Tetragonal YTaAs from first principles

This crystal was derived from YZrAs (I4/mmm; itself a constructed crystal) by replacing Zr by Ta.

Method
r2SCAN: meta-GGA DFT (our DFT code), gave the structure
HSE06: hybrid DFT (our DFT code), relaxed for itself
PBEsol: plane-wave DFT (our DFT code), relaxed for itself
PET-OMAD-S: machine-learned potential, relaxed for itself

Computing times, on virtual CPUs of a shared AMD EPYC server
Method | k-points | One run
r2SCAN (our DFT code) | 9×9×9 | 53 s on 1 CPU
r2SCAN (VASP) | 9×9×9 | not given
PBEsol (our DFT code) | 9×9×9 | 32 s on 1 CPU
r2SCAN+SOC (our DFT code) | 9×9×9 | 75 s on 2 CPUs
MS-B86bl (VASP) | 9×9×9 | not given
HSE06 (our DFT code) | 7×7×7 | 36 s on 6 CPUs
HSEsol (our DFT code) | 7×7×7 | 41 s on 6 CPUs
PET-OMAD-S | n/a | under 1 s on 1 CPU
One run is the wall time to compute the 6-atom cell from scratch, at fixed geometry with those k-points, plus any analysis of its bands, orbitals and charges, which differs between methods.

HSE06 tends to make a metal's bands too wide and its moments too large, so a GGA is often nearer to measurement. The density of states is a broadened average over interpolated bands, and can be 20% or more from the value at the Fermi level itself. A review of the runs doubts the density of states from HSE06 (our DFT code) and HSEsol (our DFT code), as the k-mesh, or the interpolation on it, may be too coarse.

Structure
The crystal is tetragonal (I4/mmm). Its primitive cell in POSCAR format:
YTaAs
1.0
0.0002 -3.9916 0
-3.9916 -0.0002 0
1.9957 1.9959 -7.6798
As Y Ta
2 2 2
Direct
0.6269 0.6269 0.2539
0.3731 0.3731 0.7461
0.8253 0.8253 0.6506
0.1747 0.1747 0.3494
0 0.5 0
0.5 0 0

Properties
Property | r2SCAN | HSE06 | PBEsol | PET-OMAD-S
Formation energy (eV/atom) | −0.944 | −0.980 | −0.884 | −0.869
Volume per atom (Å³) | 20.39 | 20.26 | 19.84 | 19.84
Bulk modulus (GPa) | n/a | 128 | 126 | 114
Density of states at E_F (states/eV per atom) | 0.56 | 0.50 | 0.63 | n/a
Shear modulus (GPa) | n/a | 73 | 67 | 51
Highest phonon at Γ (cm⁻¹) | 221 | 223 | 224 | 217

It has no band gap in r2SCAN, and the states at the Fermi level are mainly Y d and Ta d. It has none in HSE06 or HSEsol either.

Stability
At 0 K, r2SCAN finds no imaginary vibration at the zone centre, though PET-OMAD-S finds it unstable, with imaginary vibration in a supercell of 24 atoms (down to 28i cm⁻¹).